Relaxed structures from a DFT study of interstitial Mo in SiC (P63mc)

They can include metastable forms and reference structures, such as a clean host or a free molecule. Learned potentials proposed many of the starting structures, and made any amorphous part.

A periodic cell (C200MoSi200, charge +2, net moment 2 μB), relaxed in r2SCAN:
401
Lattice="15.3893 0 0 -7.6947 13.3275 0 0 0 20.1545" pbc="T T T"
C 3.181 5.391 1.83
C 12.19 5.4 1.83
C 7.693 13.188 1.83
C 6.157 -0.001 1.889
C 9.234 0 1.889
C 1.56 2.636 1.891
C 4.622 2.665 1.89
C 7.695 2.666 1.888
C 10.769 2.669 1.89
C 13.846 2.663 1.904
C 6.168 5.335 1.881
C 9.212 5.337 1.881
C -0.016 5.365 1.891
C -1.548 8.007 1.89
C 1.541 8.002 1.89
C 4.626 8.006 1.881
C 7.691 7.995 1.882
C 10.755 8.01 1.88
C 6.15 10.641 1.881
C 9.236 10.64 1.88
C -3.08 10.661 1.887
C 0 10.664 1.889
C 3.079 10.663 1.888
C -4.613 13.315 1.89
C 4.617 13.323 1.89
Si 0.032 1.525 2.413
Si -1.741 4.597 2.413
Si 1.735 4.556 2.405
Si 3.109 1.752 2.531
Si 6.165 1.772 2.521
Si 9.227 1.773 2.521
Si 12.29 1.765 2.531
Si 4.666 4.439 2.519
Si 7.692 4.442 2.518
Si 10.715 4.441 2.52
Si -0.007 7.148 2.531
Si 6.16 7.111 2.518
Si 9.223 7.112 2.518
Si -3.108 7.161 2.521
Si 3.099 7.153 2.519
Si -4.618 9.773 2.518
Si -1.541 9.786 2.521
Si 1.539 9.785 2.521
Si 4.615 9.771 2.518
Si 7.693 9.763 2.518
Si -6.125 12.386 2.521
Si -3.068 12.432 2.521
Si 0.001 12.44 2.521
Si 3.071 12.436 2.521
Si 6.126 12.39 2.52
Mo 0.011 3.561 3.346
C 3.106 1.761 4.42
C 6.163 1.775 4.416
C 9.232 1.777 4.416
C 12.294 1.768 4.418
C 4.626 4.444 4.413
C 7.693 4.442 4.414
C 10.759 4.447 4.412
C -3.09 7.121 4.414
C 0 7.141 4.42
C 3.083 7.116 4.413
C 6.156 7.109 4.414
C 9.23 7.11 4.414
C -4.617 9.774 4.414
C -1.54 9.781 4.416
C 1.541 9.781 4.416
C 4.616 9.773 4.414
C 7.694 9.77 4.414
C -6.15 12.422 4.414
C -3.072 12.435 4.416
C 0.002 12.44 4.416
C 3.076 12.438 4.416
C 6.153 12.426 4.412
C 0.006 1.697 4.46
C -1.605 4.489 4.46
C 1.598 4.477 4.464
Si 9.232 0 5.044
Si 4.641 2.666 5.048
Si 7.697 2.666 5.043
Si 10.756 2.669 5.047
Si 6.166 5.336 5.046
Si 9.221 5.337 5.045
Si -1.554 8.017 5.049
Si 1.551 8.017 5.048
Si 4.626 8.003 5.046
Si 7.693 7.996 5.043
Si 10.76 8.005 5.046
Si 6.155 10.649 5.045
Si 9.235 10.647 5.046
Si -3.079 10.662 5.044
Si 0 10.667 5.044
Si 3.079 10.664 5.043
Si -4.607 13.305 5.049
Si -1.535 13.326 5.044
Si 4.611 13.312 5.047
Si 1.618 2.609 5.113
Si 13.785 2.628 5.098
Si -0.01 5.428 5.114
Si 3.122 5.357 5.064
Si 12.264 5.36 5.063
Si 7.696 13.273 5.063
C 6.156 0 6.929
C 9.234 0.001 6.929
C 4.62 2.667 6.931
C 7.695 2.666 6.929
C 10.771 2.668 6.93
C 3.087 5.337 6.94
C 6.157 5.332 6.931
C 9.231 5.333 6.931
C 12.302 5.338 6.939
C -1.542 8 6.932
C 1.541 7.999 6.931
C 4.618 7.998 6.931
C 7.694 7.996 6.93
C 10.769 7.998 6.931
C -3.078 10.662 6.93
C 0 10.663 6.929
C 3.078 10.663 6.929
C 6.156 10.66 6.931
C 9.233 10.659 6.931
C -4.616 13.324 6.932
C 4.618 13.326 6.93
C 7.696 13.317 6.939
C 1.543 2.662 6.958
C 13.847 2.664 6.951
C -0.002 5.337 6.958
Si 1.542 0.869 7.579
Si 4.62 0.886 7.565
Si 7.695 0.889 7.563
Si 10.77 0.888 7.564
Si 13.849 0.875 7.575
Si -0.002 3.553 7.577
Si 3.094 3.56 7.578
Si 6.161 3.556 7.566
Si 9.23 3.556 7.565
Si 12.298 3.56 7.575
Si -1.554 6.232 7.579
Si 1.552 6.231 7.578
Si 4.627 6.226 7.573
Si 7.694 6.221 7.566
Si 10.761 6.226 7.572
Si -3.083 8.889 7.566
Si 0 8.89 7.565
Si 3.081 8.889 7.566
Si 6.157 8.884 7.566
Si 9.231 8.884 7.566
Si -4.616 11.545 7.566
Si 4.616 11.547 7.565
Si 7.695 11.538 7.572
Si -1.539 11.551 7.563
Si 1.539 11.552 7.563
C 1.539 0.886 9.462
C 4.617 0.889 9.456
C 7.695 0.889 9.455
C 10.773 0.889 9.456
C 13.851 0.887 9.461
C 0 3.554 9.46
C 3.08 3.555 9.462
C 6.156 3.554 9.457
C 9.233 3.555 9.456
C 12.31 3.556 9.461
C -1.541 6.221 9.462
C 1.541 6.221 9.462
C 4.619 6.221 9.461
C 7.694 6.22 9.457
C 10.77 6.221 9.46
C -3.079 8.886 9.457
C 0 8.885 9.456
C 3.078 8.886 9.457
C 6.156 8.885 9.457
C 9.233 8.885 9.457
C -4.617 11.55 9.457
C 7.694 11.548 9.46
C -1.539 11.551 9.455
C 1.539 11.551 9.455
C 4.617 11.55 9.456
Si 6.157 0 10.081
Si 9.233 0 10.08
Si 1.541 2.664 10.085
Si 4.62 2.664 10.084
Si 7.695 2.665 10.081
Si 10.77 2.665 10.083
Si 13.848 2.665 10.085
Si 0 5.334 10.085
Si 3.081 5.333 10.087
Si 6.157 5.331 10.083
Si 9.232 5.331 10.083
Si 12.308 5.333 10.086
Si -4.618 7.998 10.083
Si -1.54 8.001 10.084
Si 1.539 8.001 10.084
Si 4.617 7.998 10.083
Si 7.694 7.997 10.081
Si -6.155 10.66 10.083
Si -3.077 10.663 10.081
Si 0 10.664 10.081
Si 3.077 10.663 10.081
Si 6.154 10.661 10.083
Si -4.614 13.325 10.084
Si 4.614 13.326 10.083
Si 7.694 13.324 10.086
C 0 0 11.97
C 3.078 0 11.969
C 6.156 0 11.968
C 9.234 0 11.968
C 12.311 0 11.969
C -1.539 2.666 11.969
C 1.539 2.666 11.969
C 4.617 2.665 11.969
C 7.695 2.665 11.967
C 10.772 2.665 11.969
C -3.079 5.331 11.97
C 0 5.331 11.969
C 3.078 5.331 11.97
C 6.156 5.331 11.968
C 9.233 5.331 11.968
C -4.617 7.997 11.968
C -1.539 7.998 11.969
C 1.539 7.998 11.969
C 4.616 7.997 11.968
C 7.694 7.997 11.967
C -6.156 10.662 11.968
C -3.077 10.663 11.967
C 0 10.663 11.968
C 3.077 10.663 11.967
C 6.155 10.662 11.968
Si 0 1.777 12.598
Si 3.079 1.776 12.598
Si 6.157 1.776 12.598
Si 9.233 1.776 12.598
Si 12.31 1.777 12.598
Si -1.54 4.443 12.598
Si 1.539 4.443 12.598
Si 4.618 4.442 12.598
Si 7.694 4.441 12.596
Si 10.771 4.442 12.598
Si -3.078 7.109 12.598
Si 0 7.11 12.598
Si 3.078 7.109 12.598
Si 6.156 7.108 12.596
Si 9.233 7.108 12.596
Si -4.616 9.774 12.596
Si -1.539 9.775 12.598
Si 1.538 9.775 12.598
Si 4.615 9.774 12.596
Si 7.694 9.773 12.596
Si -6.155 12.438 12.598
Si -3.077 12.439 12.598
Si 0 12.439 12.598
Si 3.077 12.439 12.598
Si 6.155 12.439 12.598
C 0 1.777 14.494
C 3.078 1.777 14.493
C 6.156 1.776 14.493
C 9.234 1.777 14.493
C 12.311 1.777 14.494
C -1.539 4.443 14.494
C 1.538 4.443 14.494
C 4.616 4.442 14.492
C 7.694 4.441 14.489
C 10.772 4.442 14.492
C -3.078 7.108 14.492
C 0 7.108 14.493
C 3.077 7.108 14.492
C 6.155 7.108 14.49
C 9.233 7.108 14.49
C -4.616 9.775 14.489
C -1.539 9.774 14.493
C 1.538 9.774 14.493
C 4.615 9.774 14.489
C 7.694 9.774 14.49
C -6.156 12.439 14.492
C -3.077 12.439 14.493
C 0 12.439 14.493
C 3.077 12.44 14.493
C 6.155 12.439 14.492
Si 0 -0.001 15.11
Si 3.079 -0.001 15.112
Si 6.156 0 15.114
Si 9.233 0 15.114
Si 12.311 0 15.112
Si -1.539 2.666 15.111
Si 1.539 2.665 15.111
Si 4.618 2.665 15.112
Si 7.695 2.665 15.113
Si 10.772 2.665 15.112
Si -3.079 5.332 15.11
Si 0 5.332 15.111
Si 3.078 5.332 15.11
Si 6.157 5.33 15.108
Si 9.231 5.33 15.108
Si -4.618 7.998 15.108
Si -1.539 7.998 15.112
Si 1.539 7.998 15.112
Si 4.616 7.998 15.108
Si 7.694 7.996 15.109
Si -6.155 10.661 15.108
Si -3.078 10.662 15.112
Si 0 10.663 15.114
Si 3.077 10.663 15.113
Si 6.154 10.661 15.108
C 3.079 -0.001 17.004
C 6.156 0 17.005
C 9.233 0 17.006
C 12.311 0 17.005
C -1.539 2.666 17.006
C 1.539 2.665 17.005
C 4.618 2.664 17.004
C 7.695 2.665 17.004
C 10.772 2.665 17.005
C -0.001 5.332 17.005
C 3.079 5.332 17.004
C 6.158 5.329 16.997
C 9.23 5.33 16.997
C 12.309 5.332 17.004
C -4.618 8 16.997
C -1.539 7.998 17.004
C 1.538 7.998 17.004
C 4.616 7.999 16.997
C 7.694 7.996 16.998
C -6.154 10.66 16.997
C -3.078 10.662 17.004
C 0 10.663 17.005
C 3.077 10.663 17.004
C 6.152 10.66 16.997
C 7.694 13.325 17.004
Si 1.542 0.885 17.623
Si 4.618 0.887 17.631
Si 7.695 0.888 17.632
Si 10.771 0.888 17.632
Si 13.848 0.887 17.625
Si 0.001 3.555 17.623
Si 3.081 3.552 17.623
Si 6.157 3.554 17.628
Si 9.232 3.554 17.629
Si 12.309 3.553 17.625
Si -1.541 6.224 17.623
Si 1.539 6.224 17.623
Si 4.625 6.224 17.614
Si 7.694 6.22 17.624
Si 10.763 6.225 17.614
Si -3.08 8.886 17.628
Si -0.001 8.888 17.631
Si 3.078 8.887 17.628
Si 6.155 8.884 17.624
Si 9.232 8.884 17.623
Si -4.617 11.549 17.628
Si 4.616 11.55 17.629
Si 7.694 11.54 17.614
Si -1.539 11.551 17.632
Si 1.538 11.551 17.632
C 1.539 0.883 19.528
C 4.617 0.887 19.531
C 7.695 0.889 19.531
C 10.773 0.889 19.532
C 13.852 0.887 19.532
C 0.003 3.556 19.533
C 3.082 3.555 19.528
C 6.156 3.554 19.528
C 9.233 3.555 19.529
C 12.311 3.556 19.532
C -1.544 6.223 19.528
C 1.541 6.223 19.528
C 4.633 6.229 19.507
C 7.693 6.221 19.522
C 10.753 6.23 19.507
C -3.081 8.885 19.528
C -0.001 8.886 19.531
C 3.078 8.886 19.528
C 6.156 8.883 19.522
C 9.23 8.883 19.521
C -4.618 11.548 19.528
C 7.694 11.529 19.507
C -1.54 11.55 19.531
C 1.539 11.551 19.531
C 4.617 11.55 19.529
Si -1.535 2.668 20.135
Si 1.542 2.662 20.126
Si 4.624 2.662 20.148
Si 7.695 2.664 20.15
Si 10.767 2.664 20.149
Si -0.001 5.336 20.126
Si 3.105 5.347 20.093
Si 6.162 5.332 20.142
Si 9.224 5.333 20.142
Si 12.281 5.349 20.093
Si -1.543 8.006 20.148
Si 1.539 8.005 20.148
Si 4.62 8.002 20.142
Si 7.693 7.996 20.144
Si 10.765 8.003 20.141
Si -3.078 10.662 20.149
Si 3.077 10.663 20.15
Si 6.152 10.653 20.142
Si 9.235 10.653 20.141
Si -4.611 13.32 20.148
Si 4.612 13.324 20.149
Si 7.694 13.292 20.093
Si 9.232 -0.001 20.151
Si 0 10.665 20.151
Si -1.537 13.326 20.151

A periodic cell (C200MoSi200, charge +1, net moment 1 μB), relaxed in r2SCAN:
401
Lattice="15.3893 0 0 -7.6947 13.3275 0 0 0 20.1545" pbc="T T T"
Si 1.539 7.997 -0.001
Si 4.616 7.997 -0.001
Si 3.077 10.662 -0.001
C 3.077 0 1.883
C 9.233 -0.001 1.888
C 12.311 -0.001 1.888
C -1.538 2.665 1.887
C 1.541 2.667 1.882
C 4.614 2.667 1.881
C 7.692 2.665 1.887
C 10.772 2.666 1.89
C -3.078 5.331 1.89
C 0.001 5.332 1.888
C 3.077 5.332 1.888
C 6.154 5.332 1.888
C 9.233 5.331 1.89
C -4.617 7.999 1.887
C -1.538 7.997 1.888
C 1.539 7.997 1.89
C 4.616 7.997 1.89
C 7.693 7.997 1.888
C -3.076 10.664 1.881
C 0 10.662 1.888
C 3.077 10.662 1.89
C 6.155 10.662 1.888
C 9.231 10.664 1.881
C -1.54 13.325 1.881
C 7.694 13.325 1.882
Si 0.007 1.773 2.502
Si 3.077 1.777 2.51
Si 6.147 1.773 2.502
Si 9.232 1.774 2.511
Si 12.312 1.774 2.511
Si -1.536 4.444 2.511
Si 1.54 4.443 2.514
Si 4.615 4.443 2.514
Si 7.691 4.444 2.511
Si 10.772 4.443 2.515
Si -3.076 7.111 2.511
Si 0.001 7.109 2.517
Si 3.077 7.109 2.518
Si 6.154 7.109 2.517
Si 9.231 7.111 2.511
Si -4.617 9.783 2.502
Si -1.539 9.775 2.514
Si 1.539 9.774 2.518
Si 4.616 9.774 2.518
Si 7.694 9.775 2.514
Si -6.156 12.44 2.51
Si -3.079 12.44 2.51
Si -0.001 12.438 2.514
Si 3.077 12.438 2.517
Si 6.156 12.438 2.514
C 0.016 1.768 4.393
C 3.077 1.775 4.406
C 6.138 1.768 4.393
C 9.229 1.775 4.412
C 12.314 1.775 4.412
C -1.535 4.441 4.412
C 1.54 4.442 4.412
C 4.615 4.442 4.412
C 7.69 4.441 4.412
C 10.772 4.443 4.42
C -3.078 7.113 4.412
C 0 7.108 4.416
C 3.077 7.108 4.415
C 6.155 7.108 4.416
C 9.232 7.113 4.412
C -4.617 9.793 4.393
C -1.54 9.776 4.412
C 1.538 9.774 4.415
C 4.616 9.774 4.415
C 7.695 9.776 4.412
C -6.154 12.44 4.406
C -3.08 12.44 4.406
C -0.002 12.439 4.412
C 3.077 12.439 4.416
C 6.157 12.439 4.412
Si 3.077 0 5.03
Si -1.513 2.651 4.986
Si 1.546 2.664 5.028
Si 4.609 2.664 5.028
Si 7.668 2.651 4.986
Si 10.772 2.663 5.025
Si -3.076 5.333 5.025
Si 0.006 5.332 5.036
Si 3.077 5.332 5.036
Si 6.149 5.332 5.036
Si 9.231 5.333 5.025
Si -4.617 8.027 4.986
Si -1.536 8.002 5.036
Si 1.54 7.998 5.038
Si 4.615 7.998 5.038
Si 7.69 8.002 5.036
Si -6.158 10.67 5.028
Si -3.076 10.67 5.028
Si 0 10.662 5.036
Si 3.077 10.661 5.038
Si 6.155 10.662 5.036
Si -7.69 13.323 5.028
Si -1.545 13.323 5.028
Si 1.536 13.322 5.036
Si 4.618 13.322 5.036
C 3.077 0 6.922
C -1.432 2.604 6.874
C 7.586 2.604 6.874
C 10.772 2.626 6.926
C 1.556 2.66 6.92
C 4.599 2.66 6.92
C 0.011 5.331 6.929
C 3.077 5.33 6.927
C 6.144 5.331 6.929
C -3.044 5.351 6.926
C 9.198 5.351 6.926
C -1.534 8.007 6.929
C 1.54 7.998 6.928
C 4.615 7.998 6.928
C 7.689 8.007 6.929
C -4.617 8.121 6.874
C -6.16 10.68 6.92
C -3.075 10.68 6.92
C -0.001 10.663 6.927
C 3.077 10.661 6.928
C 6.156 10.663 6.927
C -7.681 13.316 6.92
C -1.553 13.316 6.92
C 1.532 13.319 6.929
C 4.622 13.319 6.929
Si 9.034 3.439 7.468
Si 12.51 3.439 7.468
Si 10.772 6.45 7.468
Si 7.67 0.845 7.56
Si 13.874 0.845 7.561
Si 1.545 0.885 7.558
Si 4.61 0.885 7.558
Si 10.772 0.86 7.567
Si 0.05 3.556 7.561
Si 3.077 3.554 7.557
Si 6.105 3.556 7.56
Si -1.514 6.234 7.567
Si 1.547 6.223 7.56
Si 4.608 6.223 7.56
Si 7.669 6.234 7.567
Si -3.052 8.928 7.561
Si 0.006 8.891 7.56
Si 3.077 8.885 7.56
Si 6.148 8.891 7.56
Si 9.207 8.928 7.56
Si 1.537 11.542 7.56
Si 4.617 11.542 7.56
Si -4.617 11.559 7.558
Si -1.54 11.551 7.557
Si 7.695 11.551 7.557
Mo 10.772 4.443 8.363
C 1.541 0.887 9.454
C 4.613 0.887 9.454
C 7.682 0.877 9.453
C 10.772 0.864 9.456
C 13.862 0.877 9.453
C 0.016 3.55 9.453
C 6.139 3.55 9.453
C 9.158 3.511 9.521
C 12.386 3.511 9.521
C 3.077 3.554 9.453
C -1.518 6.232 9.456
C 1.543 6.221 9.455
C 4.611 6.221 9.455
C 7.672 6.233 9.456
C 10.772 6.307 9.521
C -3.074 8.902 9.453
C 0.003 8.889 9.455
C 3.077 8.885 9.455
C 6.151 8.889 9.455
C 9.229 8.902 9.453
C 1.537 11.546 9.455
C 4.617 11.546 9.455
C -4.617 11.554 9.454
C -1.54 11.551 9.453
C 7.694 11.551 9.453
Si 3.077 0 10.081
Si -1.501 2.644 10.101
Si 7.656 2.644 10.101
Si 10.772 2.596 10.13
Si 1.549 2.661 10.083
Si 4.606 2.661 10.083
Si 0.015 5.329 10.083
Si 3.077 5.331 10.081
Si 6.14 5.329 10.083
Si -3.018 5.366 10.13
Si 9.173 5.366 10.13
Si -4.617 8.041 10.101
Si -1.534 8.012 10.083
Si 1.54 7.998 10.081
Si 4.614 7.998 10.081
Si 7.689 8.012 10.083
Si -6.158 10.674 10.083
Si -3.077 10.674 10.083
Si -0.001 10.663 10.081
Si 3.077 10.66 10.081
Si 6.156 10.663 10.081
Si -7.686 13.321 10.083
Si -1.549 13.321 10.083
Si 1.528 13.316 10.083
Si 4.626 13.316 10.083
C 0.003 -0.001 11.971
C 3.077 0 11.969
C 6.152 -0.001 11.971
C 9.23 -0.001 11.969
C 12.314 -0.001 11.969
C -1.526 2.658 11.982
C 1.541 2.664 11.971
C 4.613 2.664 11.971
C 7.681 2.658 11.982
C 10.772 2.66 11.991
C -3.073 5.334 11.991
C 0.002 5.33 11.969
C 3.077 5.331 11.968
C 6.153 5.33 11.969
C 9.228 5.334 11.991
C -4.617 8.012 11.982
C -1.54 8 11.969
C 1.538 7.997 11.968
C 4.616 7.997 11.968
C 7.694 8 11.969
C -6.156 10.666 11.97
C -3.079 10.666 11.971
C -0.001 10.663 11.968
C 3.077 10.662 11.968
C 6.156 10.663 11.968
Si 0.009 1.772 12.61
Si 3.077 1.776 12.603
Si 6.145 1.772 12.61
Si 9.222 1.771 12.61
Si 12.322 1.771 12.61
Si -1.529 4.437 12.61
Si 1.541 4.441 12.602
Si 4.613 4.441 12.602
Si 7.683 4.437 12.61
Si 10.772 4.443 12.608
Si -3.078 7.121 12.61
Si 0.001 7.109 12.6
Si 3.077 7.108 12.6
Si 6.154 7.109 12.6
Si 9.233 7.121 12.61
Si -4.617 9.785 12.61
Si -1.539 9.777 12.602
Si 1.538 9.774 12.6
Si 4.616 9.774 12.6
Si 7.694 9.777 12.602
Si -6.155 12.44 12.603
Si -3.08 12.44 12.603
Si -0.003 12.438 12.602
Si 3.077 12.438 12.6
Si 6.158 12.438 12.602
C 0.003 1.776 14.5
C 3.077 1.777 14.496
C 6.152 1.776 14.5
C 9.231 1.776 14.5
C 12.313 1.776 14.5
C -1.537 4.442 14.5
C 1.539 4.442 14.495
C 4.616 4.442 14.495
C 7.692 4.442 14.5
C 10.772 4.443 14.497
C -3.078 7.111 14.5
C -0.001 7.108 14.494
C 3.077 7.108 14.494
C 6.155 7.108 14.494
C 9.233 7.111 14.5
C -4.617 9.778 14.5
C -1.54 9.775 14.495
C 1.538 9.774 14.494
C 4.616 9.774 14.494
C 7.694 9.775 14.495
C -6.156 12.44 14.496
C -3.079 12.44 14.496
C -0.001 12.439 14.495
C 3.077 12.44 14.494
C 6.156 12.439 14.495
Si 0 -0.001 15.121
Si 3.077 0 15.119
Si 6.154 -0.001 15.121
Si -1.537 2.664 15.123
Si 1.54 2.666 15.121
Si 4.615 2.666 15.121
Si 7.691 2.664 15.123
Si 10.772 2.664 15.121
Si -3.077 5.332 15.121
Si 0.002 5.332 15.12
Si 3.077 5.332 15.118
Si 6.153 5.332 15.12
Si 9.232 5.332 15.121
Si -4.617 8 15.123
Si -1.538 7.998 15.12
Si 1.539 7.997 15.117
Si 4.616 7.997 15.117
Si 7.693 7.998 15.12
Si -6.157 10.664 15.121
Si -3.078 10.664 15.121
Si 0 10.662 15.118
Si 3.077 10.662 15.117
Si 6.155 10.662 15.118
Si 1.538 13.326 15.12
Si 4.617 13.326 15.12
C -0.001 0 17.007
C 3.077 0 17.006
C 6.156 0 17.007
C 9.233 0 17.007
C 12.311 0 17.007
C -1.539 2.666 17.009
C 1.539 2.666 17.007
C 4.616 2.666 17.007
C 7.694 2.666 17.009
C 10.772 2.666 17.008
C -3.078 5.331 17.008
C 0 5.332 17.007
C 3.077 5.332 17.006
C 6.155 5.332 17.007
C 9.233 5.331 17.008
C -4.617 7.997 17.009
C -1.539 7.997 17.007
C 1.539 7.997 17.006
C 4.616 7.997 17.006
C 7.693 7.997 17.007
C -6.157 10.662 17.007
C -3.078 10.662 17.007
C 0 10.662 17.006
C 3.077 10.662 17.006
C 6.154 10.662 17.006
Si 1.538 0.889 17.635
Si 4.616 0.889 17.635
Si 7.694 0.888 17.636
Si 10.772 0.888 17.637
Si 13.85 0.888 17.636
Si 0 3.555 17.636
Si 3.077 3.556 17.635
Si 6.155 3.555 17.636
Si 9.233 3.554 17.637
Si 12.311 3.554 17.637
Si -1.539 6.22 17.637
Si 1.539 6.221 17.636
Si 4.616 6.221 17.636
Si 7.693 6.22 17.637
Si 10.772 6.22 17.637
Si -3.078 8.886 17.636
Si 0 8.886 17.636
Si 3.077 8.885 17.636
Si 6.154 8.886 17.636
Si 9.232 8.886 17.636
Si 1.539 11.55 17.636
Si 4.616 11.55 17.636
Si -4.617 11.551 17.635
Si -1.538 11.55 17.635
Si 7.693 11.55 17.635
C 1.538 0.889 19.529
C 4.616 0.889 19.529
C 7.695 0.889 19.531
C 10.772 0.889 19.532
C 13.849 0.889 19.531
C -0.001 3.555 19.531
C 3.077 3.556 19.529
C 6.155 3.555 19.531
C 9.233 3.554 19.532
C 12.311 3.554 19.532
C -1.539 6.22 19.532
C 1.539 6.221 19.531
C 4.616 6.221 19.531
C 7.694 6.22 19.532
C 10.772 6.22 19.532
C -3.078 8.885 19.531
C 0 8.885 19.531
C 3.077 8.885 19.532
C 6.154 8.885 19.531
C 9.232 8.885 19.531
C -4.617 11.551 19.529
C -1.538 11.55 19.529
C 1.539 11.55 19.531
C 4.616 11.55 19.531
C 7.693 11.55 19.528
Si -0.001 -0.001 20.148
Si 3.077 0 20.149
Si 6.155 -0.001 20.148
Si 1.54 2.667 20.148
Si 4.615 2.667 20.148
Si -6.158 10.663 20.148
Si -3.077 10.663 20.148
Si 9.233 -0.001 20.152
Si 12.311 -0.001 20.152
Si -1.539 2.666 20.15
Si 7.694 2.666 20.15
Si 10.772 2.666 20.152
Si -3.078 5.331 20.152
Si 0 5.332 20.152
Si 3.077 5.332 20.152
Si 6.154 5.332 20.152
Si 9.233 5.331 20.152
Si -4.617 7.998 20.15
Si -1.538 7.997 20.152
Si 7.693 7.997 20.152
Si 0 10.662 20.152
Si 6.155 10.662 20.152
